Relaxed point defects in Mg2PdO4 (Cm)

Each is one defect in a periodic cell, named by the atoms that it adds and removes. Nearby atoms may have rearranged, and its site needn't be the most stable one. Unless it was free, the lattice is the bulk crystal's, which may come from another functional.

O in place of one Pd atom (Mg24O49Pd11, charge -4), loosely relaxed in r2SCAN:
84
Lattice="-3.5036 0 9.7881 5.2107 -9.0122 -0.0096 5.2107 9.0122 -0.0096" pbc="T T T"
Pd 5.227 -2.986 0.022
Pd 5.249 3.012 0.025
Pd 0.041 -0.008 0.065
Mg 1.732 -3.028 0.578
Mg 7.013 0.004 0.607
Mg 1.655 2.973 0.631
O 0.976 1.296 1.18
O 3.423 -5.782 1.346
O 5.993 -4.366 1.284
O 3.606 -2.965 1.293
O 6.003 -1.6 1.28
O 0.801 -1.426 1.286
O 8.852 -0.122 1.258
O 5.999 1.623 1.279
O 3.602 2.995 1.315
O 5.968 4.413 1.29
O 3.525 -0.001 1.421
O 3.463 6.004 1.371
Mg 7.03 3.059 2.443
Pd 4.343 -4.509 2.518
Mg 6.96 -3.004 2.506
Pd 4.339 -1.492 2.493
Mg 1.677 0.049 2.531
Pd 4.34 1.5 2.499
Pd 4.304 4.53 2.468
Pd 4.356 7.517 2.495
O 5.085 3.058 3.525
O 5.194 -2.955 3.575
O 7.919 -1.639 3.608
O 2.73 -1.404 3.611
O 5.044 -0.024 3.613
O 2.719 1.432 3.64
O 2.703 4.594 3.614
O 5.069 5.963 3.6
O 2.712 -4.57 3.66
O 0.161 -0.345 3.695
O 5.147 -5.738 3.76
O 7.021 1.749 3.862
O 3.208 -7.809 4.053
Mg 1.76 -2.956 4.335
Mg 1.755 3.027 4.35
Mg 6.986 -0.112 4.4
Mg 3.521 -6.031 4.98
Mg 3.405 0.006 4.985
Mg 3.449 5.996 4.97
Mg 5.283 -3.03 5.602
Mg 0.023 -0.005 5.593
Mg 5.406 2.93 5.551
O -0.886 -1.649 6.239
O 4.341 -1.383 6.209
O 1.847 0.015 6.201
O 4.358 1.38 6.212
O 4.389 4.589 6.192
O 1.88 5.995 6.173
O 1.929 -5.98 6.284
O 4.357 -4.59 6.307
O 1.716 -2.984 6.281
O 6.908 -0.027 6.331
O -0.812 1.644 6.322
O 1.736 3.004 6.305
Mg 2.633 -4.515 7.35
Mg 2.593 -1.454 7.327
Mg 2.618 1.477 7.323
Mg 2.633 4.521 7.306
Mg 2.633 -7.487 7.357
Pd 0.011 -3.017 7.352
Pd 5.212 -0.01 7.374
Pd 0.036 3.028 7.413
Mg 2.596 7.465 7.351
O 3.532 5.972 8.446
O 3.565 -5.975 8.508
O 3.498 0.009 8.467
O 0.949 -4.363 8.579
O 3.281 -2.974 8.608
O 0.901 -1.62 8.586
O 6.107 -1.395 8.57
O -1.907 -0.032 8.599
O 6.133 1.358 8.603
O 0.953 1.633 8.606
O 3.311 2.999 8.615
O 0.975 4.426 8.61
Mg 5.143 -2.993 9.175
Mg -0.08 0.032 9.203
Mg 5.192 3.015 9.224

O in place of one Pd atom (Mg24O49Pd11, charge -3, atomic moments summing to 0.9 μB), loosely relaxed in r2SCAN:
84
Lattice="-3.5036 0 9.7881 5.2107 -9.0122 -0.0096 5.2107 9.0122 -0.0096" pbc="T T T"
Pd 5.228 -2.984 0.035
Pd 5.229 3.024 0.025
Pd 0.043 0.005 0.054
Mg 1.73 -2.999 0.587
Mg 7.017 0.009 0.635
Mg 1.657 2.981 0.611
O 0.981 1.307 1.177
O 5.965 1.626 1.246
O 3.437 -5.784 1.34
O 5.998 -4.366 1.291
O 3.608 -2.946 1.309
O 6.004 -1.607 1.301
O 0.8 -1.399 1.297
O 8.872 -0.128 1.26
O 3.609 2.999 1.334
O 5.968 4.425 1.277
O 3.515 0.002 1.444
O 3.489 5.966 1.4
Mg 7.02 3.078 2.404
Pd 4.347 -4.511 2.509
Mg 6.971 -3.025 2.526
Pd 4.335 -1.495 2.51
Mg 1.667 0.065 2.544
Pd 4.339 1.499 2.506
Pd 4.339 4.514 2.495
Pd 4.361 7.51 2.5
O 7.421 1.286 3.222
O 5.195 3.008 3.543
O 5.195 -2.954 3.594
O 7.933 -1.648 3.619
O 2.717 -1.413 3.627
O 5.02 -0.01 3.645
O 2.737 4.579 3.642
O 5.095 5.96 3.618
O 5.139 -5.789 3.724
O 2.713 -4.63 3.658
O 0.08 -0.244 3.669
O 2.728 1.435 3.659
O 3.155 -7.778 4.214
Mg 1.783 -2.998 4.347
Mg 6.903 -0.224 4.417
Mg 1.75 3.024 4.353
Mg 3.598 -5.921 5.012
Mg 3.396 0.009 5.003
Mg 3.458 6.003 4.981
Mg 5.278 -3 5.627
Mg 0.046 -0.014 5.606
Mg 5.312 2.995 5.612
O 1.921 -6.007 6.154
O -0.888 -1.633 6.246
O 4.335 -1.366 6.225
O 1.851 0.017 6.221
O 4.342 1.396 6.231
O 4.363 4.621 6.224
O 1.877 6.021 6.174
O 4.352 -4.565 6.314
O 1.709 -2.987 6.292
O 6.886 -0.005 6.318
O -0.813 1.65 6.303
O 1.718 3.018 6.313
Mg 2.621 -7.484 7.337
Mg 2.602 -4.522 7.334
Mg 2.595 -1.453 7.345
Mg 2.605 1.485 7.34
Mg 2.611 4.543 7.319
Pd 0.004 -2.996 7.37
Pd 5.2 0.006 7.387
Pd 0.02 3.037 7.408
Mg 2.592 7.486 7.359
O 3.528 -5.972 8.475
O 3.504 0.019 8.489
O 3.524 5.995 8.456
O 0.938 -4.357 8.58
O 3.276 -2.98 8.621
O 0.903 -1.616 8.603
O 6.099 -1.384 8.567
O -1.908 -0.012 8.591
O 6.129 1.378 8.595
O 0.923 1.654 8.609
O 3.288 3.014 8.618
O 0.942 4.416 8.608
Mg 5.14 -2.98 9.193
Mg -0.089 0.035 9.218
Mg 5.174 3.023 9.222

Mg in place of one O atom (Mg25O47Pd12, charge +2), loosely relaxed in r2SCAN:
84
Lattice="-3.5036 0 9.7881 5.2107 -9.0122 -0.0096 5.2107 9.0122 -0.0096" pbc="T T T"
Pd 5.183 -2.985 0.044
Pd 10.393 -0.007 0.043
Pd 5.182 2.994 0.028
Mg 1.664 -3.008 0.589
Mg 6.893 0.019 0.592
Mg 1.658 3.021 0.621
O 5.965 -4.348 1.316
O 3.571 -3.037 1.318
O 5.947 -1.583 1.303
O 0.754 1.378 1.319
O 5.951 1.629 1.288
O 3.569 3.081 1.321
O 5.943 4.391 1.281
O 3.531 -5.939 1.432
O 0.714 -1.377 1.36
O 3.453 0.014 1.415
O 8.793 0.044 1.366
O 3.49 6.053 1.438
Pd 4.32 -7.43 2.502
Pd 4.319 -4.445 2.526
Mg 6.933 -2.978 2.5
Pd 4.294 -1.371 2.513
Pd 4.288 1.446 2.482
Mg 6.91 3.033 2.522
Pd 4.304 4.52 2.5
Pd 4.285 7.531 2.529
Mg 1.69 0.024 2.562
O 5.11 3.002 3.544
O 5.049 -5.948 3.631
O 2.681 -4.536 3.64
O 5.167 -2.885 3.646
O 2.673 1.406 3.648
O 7.912 1.677 3.602
O 2.674 4.628 3.625
O 5.03 6.028 3.612
O 7.851 -1.494 3.726
O 2.666 -1.34 3.663
O -0.205 0.04 3.686
Mg 1.783 3.015 4.348
Mg 1.756 -2.957 4.357
Mg 8.314 0.226 4.791
Mg 6.227 -1.364 4.913
Mg 3.315 -5.953 4.991
Mg 3.311 0.039 5.015
Mg 3.433 5.953 4.991
Mg 5.227 2.994 5.594
Mg 5.073 -3.29 5.715
Mg 0.224 -0.067 5.798
O 4.48 -1.367 6.025
O 1.722 6.099 6.071
O 1.789 -6.055 6.228
O -0.937 -1.599 6.194
O 6.941 -0.052 6.183
O 4.338 1.343 6.189
O -0.975 1.465 6.163
O 4.274 4.62 6.229
O 4.198 -4.785 6.302
O 1.672 -3.004 6.303
O 1.947 -0.033 6.323
O 1.632 2.975 6.288
Pd 5.214 -0.007 7.345
Mg 2.538 4.502 7.319
Mg 2.535 -7.492 7.376
Mg 2.501 -4.587 7.38
Pd -0.047 -3.008 7.368
Mg 2.616 -1.524 7.377
Mg 2.625 1.479 7.371
Pd -0.069 2.899 7.385
Mg 2.589 7.456 7.399
O 3.446 5.976 8.44
O 3.47 -6.089 8.495
O 3.586 -0.044 8.459
O 0.823 4.312 8.544
O 0.854 -4.345 8.608
O 3.253 -3.03 8.632
O 0.87 -1.639 8.595
O 6.104 -1.384 8.592
O -1.987 -0.03 8.642
O 6.072 1.334 8.598
O 0.907 1.594 8.606
O 3.24 2.987 8.632
Mg 5.115 -3.024 9.207
Mg -0.11 -0.008 9.201
Mg 5.111 3.017 9.171

Mg in place of one O atom (Mg25O47Pd12, charge +4), loosely relaxed in r2SCAN:
84
Lattice="-3.5036 0 9.7881 5.2107 -9.0122 -0.0096 5.2107 9.0122 -0.0096" pbc="T T T"
Pd -0.002 0.003 0.046
Pd 5.229 -2.987 0.067
Pd 5.269 3.023 0.093
Mg 1.693 -3.029 0.602
Mg 6.892 -0.01 0.564
Mg 1.722 3.012 0.65
O 5.999 -4.367 1.305
O 0.76 -1.39 1.306
O 0.764 1.375 1.319
O 5.99 1.59 1.339
O 3.596 -3.063 1.364
O 5.931 -1.619 1.376
O 3.477 -0.018 1.413
O 8.805 -0.034 1.37
O 3.638 3.033 1.394
O 6.03 4.365 1.379
O 3.571 -6.1 1.459
O 3.536 5.993 1.475
Pd 4.372 -7.552 2.542
Pd 4.384 -4.58 2.503
Pd 4.259 -1.542 2.505
Mg 1.745 0.005 2.493
Pd 4.307 1.488 2.493
Pd 4.346 7.477 2.514
Mg 6.966 -3.021 2.577
Mg 6.992 2.877 2.571
Pd 4.371 4.5 2.561
O 5.007 -0.036 3.528
O 5.126 -6.052 3.614
O 2.801 -4.808 3.615
O 5.108 -3.025 3.581
O 5.165 2.958 3.588
O 7.967 -1.57 3.713
O -0.045 -0.065 3.684
O 2.685 1.367 3.662
O 2.724 4.58 3.666
O 5.159 6.036 3.688
O 2.549 -1.437 3.778
O 8.026 1.419 3.804
Mg 6.766 -0.09 4.232
Mg 2.015 -3.321 4.35
Mg 1.817 2.987 4.41
Mg 3.608 0.035 4.895
Mg 0.736 -1.372 4.99
Mg 3.38 5.949 5.024
Mg 3.493 -5.984 5.074
Mg -1.426 0.179 5.319
Mg 5.275 -2.993 5.671
Mg 5.262 3.032 5.664
O 1.864 -5.893 6.218
O 1.683 -2.665 6.187
O -0.823 -1.527 6.17
O 4.285 -1.315 6.194
O 7.015 0.049 6.189
O 4.278 1.373 6.208
O 1.859 6.042 6.237
O 4.359 -4.594 6.292
O -0.849 1.668 6.317
O 4.365 4.686 6.26
O 1.752 2.953 6.353
Pd 5.23 0.028 7.333
Mg 2.579 -7.387 7.421
Mg 2.665 -4.545 7.423
Pd 0.016 -2.931 7.389
Pd 0.043 3.021 7.433
Mg 2.619 4.576 7.37
Mg 2.582 7.49 7.38
Mg 2.788 -1.601 7.518
Mg 2.76 1.689 7.514
O 3.511 0.032 8.387
O 3.563 -5.989 8.528
O 3.577 6.058 8.47
O 0.94 -4.287 8.57
O 0.984 -1.577 8.596
O 6.104 -1.34 8.579
O -1.969 0.025 8.629
O 6.109 1.37 8.588
O 0.989 1.648 8.62
O 0.979 4.37 8.649
O 3.324 -3.037 8.712
O 3.354 3.109 8.741
Mg 5.213 -3.029 9.233
Mg -0.083 0.037 9.156
Mg 5.233 3.053 9.221

Mg in place of one O atom (Mg25O47Pd12, charge +1, atomic moments summing to 1 μB), loosely relaxed in r2SCAN:
84
Lattice="-3.5036 0 9.7881 5.2107 -9.0122 -0.0096 5.2107 9.0122 -0.0096" pbc="T T T"
Pd 5.168 -2.999 0.041
Pd 5.168 3.006 0.026
Pd -0.022 -0.007 0.07
Mg 1.668 -3.013 0.579
Mg 6.875 0.016 0.615
Mg 1.667 3.024 0.611
O 3.538 -3.138 1.237
O 3.541 3.189 1.245
O 5.953 -4.363 1.307
O 5.947 -1.606 1.306
O 0.763 1.375 1.324
O 5.951 1.648 1.288
O 5.933 4.402 1.273
O 3.526 -5.961 1.427
O 0.721 -1.375 1.366
O 3.478 0.004 1.447
O 8.793 0.044 1.365
O 3.485 6.074 1.435
Pd 4.327 -7.434 2.505
Pd 4.308 -4.455 2.512
Mg 6.925 -2.989 2.493
Pd 4.325 1.449 2.535
Mg 6.903 3.036 2.515
Pd 4.298 4.536 2.489
Pd 4.288 7.534 2.533
Pd 4.338 -1.382 2.579
Mg 1.737 0.022 2.568
O 5.116 3.043 3.549
O 5.051 -5.953 3.639
O 2.674 -4.544 3.635
O 7.913 1.672 3.6
O 2.671 4.634 3.622
O 5.035 6.039 3.625
O 5.173 -2.935 3.657
O 7.849 -1.49 3.724
O 2.671 -1.352 3.696
O -0.196 0.039 3.694
O 2.676 1.413 3.678
Mg 1.785 3.015 4.34
Mg 1.758 -2.958 4.352
Mg 8.319 0.22 4.791
Mg 6.203 -1.344 4.89
Mg 3.315 -5.954 4.982
Mg 3.314 0.04 5.015
Mg 3.43 5.959 4.983
Mg 5.223 2.997 5.585
Mg 5.079 -3.293 5.709
Mg 0.233 -0.064 5.798
O 4.48 -1.371 6.041
O 1.722 6.11 6.065
O 1.788 -6.056 6.219
O -0.94 -1.589 6.191
O 6.937 -0.051 6.182
O 4.34 1.346 6.202
O -0.979 1.461 6.16
O 4.269 4.624 6.22
O 4.196 -4.785 6.293
O 1.669 -3.003 6.301
O 1.952 -0.032 6.339
O 1.631 2.977 6.285
Mg 2.538 4.501 7.316
Mg 2.533 -7.493 7.373
Mg 2.503 -4.583 7.374
Pd -0.052 -3.006 7.362
Mg 2.615 -1.526 7.387
Pd 5.215 -0.009 7.354
Mg 2.625 1.482 7.382
Pd -0.072 2.897 7.38
Mg 2.587 7.461 7.394
O 3.435 5.979 8.427
O 3.459 -6.089 8.482
O 3.587 -0.044 8.477
O 0.822 4.323 8.52
O 0.853 -4.356 8.582
O 3.258 -3.028 8.626
O 0.862 -1.641 8.594
O 6.109 -1.386 8.597
O -1.977 -0.03 8.649
O 6.077 1.336 8.602
O 0.896 1.595 8.607
O 3.244 2.985 8.628
Mg 5.109 -3.03 9.21
Mg 5.104 3.02 9.175
Mg -0.101 -0.011 9.254

Pd in place of one O atom (Mg24O47Pd13, charge +2), loosely relaxed in r2SCAN:
84
Lattice="-3.5036 0 9.7881 5.2107 -9.0122 -0.0096 5.2107 9.0122 -0.0096" pbc="T T T"
Pd 5.184 -2.984 0.041
Pd 10.403 -0.002 0.021
Pd 5.184 2.983 0.041
Mg 1.666 -3.023 0.607
Mg 6.891 -0.002 0.616
Mg 1.666 3.02 0.607
O 5.951 -4.37 1.296
O 3.571 -3.031 1.323
O 5.953 -1.614 1.322
O 0.75 -1.376 1.309
O 8.804 -0.003 1.343
O 0.749 1.372 1.31
O 5.952 1.61 1.322
O 3.571 3.027 1.323
O 5.951 4.367 1.297
O 3.494 -6.018 1.413
O 3.495 6.013 1.413
O 3.506 -0.001 1.463
Pd 4.3 -7.491 2.5
Pd 4.3 -4.506 2.497
Mg 6.923 -2.99 2.533
Pd 4.314 -1.464 2.54
Mg 1.711 -0.002 2.526
Pd 4.313 1.461 2.541
Mg 6.922 2.987 2.533
Pd 4.3 4.501 2.497
Pd 4.301 7.486 2.501
O 5.029 -6 3.607
O 2.672 -4.601 3.623
O 5.122 -3.014 3.567
O 7.889 -1.569 3.646
O 7.885 1.563 3.647
O 5.122 3.01 3.568
O 2.672 4.597 3.623
O 5.03 5.995 3.606
O 2.653 -1.399 3.656
O -0.189 -0.002 3.679
O 2.652 1.396 3.656
Mg 1.757 -3.019 4.353
Pd 5.697 0.001 4.398
Mg 1.756 3.016 4.352
Mg 8.331 -0.004 4.774
Mg 3.382 -5.955 4.997
Mg 3.158 0 5.015
Mg 3.382 5.952 4.997
Mg 5.258 -3.055 5.596
Mg 5.257 3.053 5.597
Mg 0.196 -0.001 5.817
O 4.392 -1.314 6.078
O 6.849 0 6.109
O 4.388 1.316 6.086
O 1.828 -5.993 6.211
O 4.312 -4.645 6.236
O -0.971 -1.538 6.167
O -0.971 1.535 6.166
O 4.312 4.643 6.237
O 1.828 5.991 6.212
O 1.664 -2.957 6.294
O 1.663 2.955 6.294
O 1.9 -0.001 6.386
Mg 2.566 -4.51 7.337
Pd 5.195 -0.001 7.341
Mg 2.566 4.508 7.338
Mg 2.561 -7.413 7.376
Pd -0.043 -2.97 7.365
Mg 2.596 -1.498 7.402
Mg 2.598 1.497 7.402
Pd -0.043 2.968 7.365
Mg 2.561 7.411 7.377
O 3.488 -5.998 8.473
O 3.582 -0.002 8.47
O 3.489 5.996 8.473
O 0.863 -4.319 8.573
O 3.252 -2.992 8.634
O 0.871 -1.615 8.613
O 6.086 -1.357 8.57
O -2.006 -0.001 8.578
O 6.085 1.354 8.571
O 0.872 1.613 8.613
O 3.251 2.989 8.635
O 0.863 4.317 8.574
Mg 5.124 -3.031 9.174
Mg -0.127 -0.001 9.23
Mg 5.124 3.029 9.174

Pd in place of one O atom (Mg24O47Pd13, charge +4), loosely relaxed in r2SCAN:
84
Lattice="-3.5036 0 9.7881 5.2107 -9.0122 -0.0096 5.2107 9.0122 -0.0096" pbc="T T T"
Pd 10.398 0 0.031
Pd 5.255 -2.987 0.072
Pd 5.256 2.986 0.071
Mg 6.901 0 0.546
Mg 1.701 -3.032 0.615
Mg 1.701 3.032 0.616
O 5.969 -4.355 1.318
O 5.984 -1.603 1.347
O 0.756 -1.393 1.293
O 0.756 1.392 1.293
O 5.984 1.603 1.347
O 5.969 4.354 1.317
O 3.613 -2.998 1.362
O 8.796 0 1.357
O 3.613 2.997 1.361
O 3.501 -6.003 1.468
O 3.455 0 1.535
O 3.501 6.003 1.468
Pd 4.351 -7.498 2.5
Pd 4.331 -4.512 2.527
Pd 4.3 -1.506 2.535
Pd 4.3 1.505 2.534
Pd 4.332 4.511 2.526
Pd 4.351 7.497 2.5
Mg 6.97 -2.967 2.579
Mg 1.714 0 2.579
Mg 6.97 2.966 2.58
O -0.049 0 3.543
O 5.072 -6.006 3.622
O 2.703 -4.605 3.647
O 5.151 -2.996 3.579
O 4.995 0 3.589
O 5.152 2.995 3.579
O 2.703 4.604 3.647
O 5.072 6.006 3.621
O 2.678 -1.412 3.69
O 2.678 1.412 3.69
O 8.017 -1.479 3.786
O 8.017 1.478 3.786
Mg 6.735 -0.001 4.295
Mg 1.785 -3.017 4.397
Mg 1.785 3.017 4.396
Mg 3.519 0 4.912
Mg 3.44 -5.924 4.994
Mg -1.329 -0.001 5.036
Mg 3.44 5.923 4.993
Mg 5.309 -3.009 5.644
Mg 5.309 3.008 5.645
O 1.916 -6.025 6.214
O 4.319 -1.347 6.178
O 7.02 0 6.227
O 4.318 1.347 6.179
O 1.916 6.025 6.213
O 4.404 -4.656 6.26
O -0.733 -1.458 6.289
O -0.733 1.457 6.29
O 4.405 4.656 6.259
O 1.765 -2.921 6.351
O 1.765 2.921 6.35
Pd 0.391 -0.001 7.115
Pd 5.237 0 7.326
Mg 2.572 -7.47 7.408
Mg 2.642 -4.565 7.369
Pd 0.046 -2.984 7.406
Pd 0.046 2.984 7.406
Mg 2.642 4.564 7.367
Mg 2.572 7.469 7.408
Mg 2.837 -1.672 7.472
Mg 2.835 1.671 7.473
O 3.498 -0.001 8.363
O 3.565 -6.038 8.482
O 3.565 6.037 8.482
O 0.943 -4.318 8.601
O 0.928 -1.506 8.579
O 6.092 -1.362 8.59
O 6.092 1.362 8.59
O 0.929 1.504 8.576
O 0.943 4.318 8.6
O 3.348 -3.081 8.727
O -1.977 -0.001 8.659
O 3.348 3.08 8.727
Mg 5.222 -3.044 9.245
Mg 5.222 3.044 9.245
Mg -0.218 0 9.45

Pd in place of one O atom (Mg24O47Pd13, charge -2), loosely relaxed in r2SCAN:
84
Lattice="-3.5036 0 9.7881 5.2107 -9.0122 -0.0096 5.2107 9.0122 -0.0096" pbc="T T T"
Pd 5.148 -3.025 0.025
Pd 5.144 3.023 0.026
Pd 0.023 -0.004 0.059
Mg 1.655 -3.028 0.561
Mg 1.65 3.021 0.56
Mg 6.882 -0.001 0.707
O 3.49 -3.252 1.157
O 3.486 3.267 1.152
O 5.931 -4.393 1.28
O 5.924 -1.651 1.293
O 0.821 -1.37 1.301
O 8.83 -0.018 1.346
O 0.821 1.363 1.304
O 5.923 1.65 1.293
O 5.926 4.394 1.281
O 3.46 -6.011 1.392
O 3.475 6.05 1.412
O 3.492 0 1.472
Pd 4.343 -7.489 2.511
Pd 4.278 -4.51 2.475
Mg 6.901 -2.973 2.531
Mg 6.908 2.976 2.523
Pd 4.278 4.513 2.48
Pd 4.339 7.482 2.528
Pd 4.324 -1.478 2.575
Mg 1.767 -0.004 2.584
Pd 4.324 1.475 2.576
O 5.051 -5.967 3.635
O 2.649 -4.602 3.613
O 5.123 -3.053 3.573
O 7.88 -1.549 3.647
O 7.903 1.559 3.631
O 5.126 3.05 3.572
O 2.647 4.608 3.615
O 2.67 -1.399 3.731
O -0.128 -0.045 3.744
O 2.669 1.397 3.732
O 5.044 5.978 3.651
Pd 5.849 -0.012 4.153
Mg 1.758 -3.008 4.348
Mg 1.756 3.011 4.346
Mg 8.294 0.011 4.799
Mg 3.387 -5.961 4.964
Mg 3.378 5.962 4.974
Mg 3.339 -0.001 5.069
Mg 5.244 -2.987 5.592
Mg 5.247 2.982 5.591
Mg 0.239 -0.018 5.766
O -0.96 1.52 6.15
O 1.835 -5.993 6.179
O 4.305 -4.632 6.203
O -0.965 -1.535 6.164
O 6.873 -0.002 6.218
O 4.304 4.625 6.203
O 1.828 5.987 6.187
O 1.662 -2.961 6.294
O 4.317 -1.391 6.294
O 4.317 1.387 6.292
O 1.662 2.956 6.292
O 1.932 -0.002 6.382
Mg 2.534 -7.452 7.346
Mg 2.562 -4.513 7.308
Pd -0.056 -2.983 7.342
Pd -0.056 2.975 7.339
Mg 2.559 4.507 7.31
Mg 2.533 7.448 7.348
Mg 2.61 -1.495 7.429
Pd 5.191 -0.001 7.41
Mg 2.608 1.491 7.428
O 3.455 -6.008 8.423
O 3.455 6.001 8.425
O 0.857 -4.361 8.516
O 0.851 4.357 8.517
O 3.246 -3.012 8.634
O 0.848 -1.631 8.599
O 6.113 -1.385 8.611
O -1.954 0 8.598
O 3.556 -0.001 8.566
O 6.111 1.382 8.611
O 0.846 1.626 8.6
O 3.24 3.006 8.632
Mg 5.101 -3.025 9.189
Mg 5.097 3.028 9.182
Mg -0.105 -0.003 9.289

Pd in place of one O atom (Mg24O47Pd13, charge +1, atomic moments summing to 1 μB), loosely relaxed in r2SCAN:
84
Lattice="-3.5036 0 9.7881 5.2107 -9.0122 -0.0096 5.2107 9.0122 -0.0096" pbc="T T T"
Pd 5.18 -2.997 0.04
Pd -0.008 -0.002 0.036
Pd 5.179 2.993 0.04
Mg 1.671 -3.024 0.592
Mg 6.892 -0.002 0.637
Mg 1.671 3.021 0.592
O 5.955 -4.377 1.294
O 3.557 -3.072 1.298
O 5.953 -1.627 1.319
O 0.776 -1.371 1.305
O 8.816 -0.002 1.345
O 0.776 1.368 1.305
O 5.952 1.623 1.32
O 3.557 3.069 1.299
O 5.955 4.373 1.294
O 3.503 -6.024 1.409
O 3.503 6.021 1.409
O 3.526 -0.002 1.477
Pd 4.324 -7.49 2.498
Pd 4.305 -4.511 2.494
Mg 6.928 -2.991 2.532
Mg 1.736 -0.002 2.537
Mg 6.928 2.987 2.532
Pd 4.305 4.508 2.494
Pd 4.324 7.487 2.498
Pd 4.323 -1.478 2.553
Pd 4.323 1.474 2.553
O 5.044 -5.999 3.61
O 2.676 -4.6 3.62
O 5.128 -3.03 3.572
O 7.914 -1.578 3.63
O 7.913 1.574 3.63
O 5.128 3.026 3.572
O 2.676 4.596 3.621
O 5.044 5.996 3.61
O 2.661 -1.4 3.675
O -0.174 -0.002 3.678
O 2.661 1.396 3.674
Pd 5.648 -0.004 4.295
Mg 1.765 -3.018 4.359
Mg 1.765 3.015 4.359
Mg 8.276 -0.002 4.762
Mg 3.383 -5.959 4.992
Mg 3.175 0 5.045
Mg 3.383 5.956 4.992
Mg 5.244 -3.033 5.608
Mg 5.244 3.03 5.608
Mg 0.183 -0.001 5.803
O 4.343 -1.338 6.148
O 6.827 -0.001 6.114
O 1.824 -5.995 6.2
O 4.308 -4.643 6.228
O -0.974 -1.54 6.163
O 4.341 1.338 6.152
O -0.973 1.538 6.163
O 4.308 4.641 6.228
O 1.824 5.993 6.2
O 1.664 -2.96 6.299
O 1.664 2.957 6.299
O 1.88 -0.001 6.396
Mg 2.56 -4.515 7.329
Mg 2.56 4.512 7.329
Mg 2.549 -7.43 7.36
Pd -0.05 -2.973 7.36
Mg 2.599 -1.498 7.409
Pd 5.185 -0.001 7.356
Mg 2.599 1.496 7.41
Pd -0.05 2.971 7.361
Mg 2.549 7.428 7.36
O 3.475 -6.004 8.458
O 3.572 -0.002 8.5
O 3.475 6.002 8.458
O 0.857 -4.327 8.567
O 3.25 -3 8.638
O 0.866 -1.622 8.617
O 6.095 -1.363 8.576
O -1.987 -0.001 8.582
O 6.095 1.361 8.577
O 0.866 1.619 8.617
O 3.25 2.997 8.639
O 0.858 4.325 8.568
Mg 5.121 -3.024 9.17
Mg -0.117 -0.002 9.246
Mg 5.121 3.022 9.169

Pd in place of one O atom (Mg24O47Pd13, charge +3, atomic moments summing to 1 μB), loosely relaxed in r2SCAN:
84
Lattice="-3.5036 0 9.7881 5.2107 -9.0122 -0.0096 5.2107 9.0122 -0.0096" pbc="T T T"
Pd -0.008 0 0.042
Pd 5.255 -2.993 0.079
Pd 5.255 2.993 0.078
Mg 1.704 -3.032 0.618
Mg 6.899 0 0.561
Mg 1.704 3.032 0.618
O 0.758 -1.393 1.292
O 8.802 -0.001 1.347
O 0.759 1.392 1.292
O 5.984 -4.383 1.354
O 3.613 -3.005 1.367
O 5.99 -1.603 1.359
O 5.99 1.602 1.359
O 3.613 3.004 1.367
O 5.984 4.381 1.354
O 3.505 -6.004 1.473
O 3.464 0 1.503
O 3.505 6.003 1.473
Pd 4.349 -7.506 2.502
Pd 4.334 -4.511 2.538
Pd 4.299 -1.512 2.528
Pd 4.299 1.511 2.528
Pd 4.334 4.51 2.538
Pd 4.349 7.504 2.502
Mg 6.968 -2.982 2.583
Mg 1.719 -0.001 2.563
Mg 6.968 2.98 2.583
O -0.047 -0.001 3.547
O 5.07 -6.012 3.624
O 5.149 -2.99 3.589
O 4.99 -0.001 3.59
O 5.149 2.989 3.589
O 5.07 6.01 3.624
O 2.707 -4.611 3.669
O 2.672 -1.411 3.681
O 2.672 1.41 3.681
O 2.707 4.61 3.669
O 8.01 -1.48 3.773
O 8.01 1.479 3.773
Mg 6.745 -0.001 4.285
Mg 1.782 -3.02 4.396
Mg 1.782 3.019 4.396
Mg 3.502 -0.001 4.915
Mg 3.441 -5.949 5.018
Mg 3.442 5.948 5.017
Mg -1.313 0 5.066
Mg 5.289 -3.006 5.655
Mg 5.289 3.005 5.655
O 1.89 -6.018 6.22
O -0.779 -1.548 6.246
O 4.299 -1.344 6.188
O 7.013 0 6.221
O 4.299 1.343 6.187
O -0.779 1.548 6.246
O 1.89 6.018 6.219
O 4.386 -4.642 6.268
O 1.763 -2.936 6.347
O 1.763 2.936 6.347
O 4.385 4.642 6.268
Pd 0.476 0 6.995
Pd 5.232 0 7.33
Mg 2.587 -7.465 7.393
Mg 2.632 -4.56 7.372
Pd 0.041 -2.997 7.402
Pd 0.041 2.997 7.402
Mg 2.632 4.56 7.372
Mg 2.587 7.464 7.393
Mg 2.807 -1.666 7.489
Mg 2.807 1.666 7.488
O 3.509 0 8.382
O 3.561 -6.035 8.485
O 3.561 6.035 8.485
O 0.945 -4.326 8.613
O 0.96 -1.535 8.569
O 6.104 -1.362 8.584
O -1.957 0 8.648
O 6.104 1.361 8.584
O 0.96 1.535 8.569
O 0.945 4.326 8.613
O 3.352 -3.079 8.729
O 3.352 3.078 8.729
Mg 5.223 -3.043 9.243
Mg 5.223 3.042 9.243
Mg -0.161 0 9.383
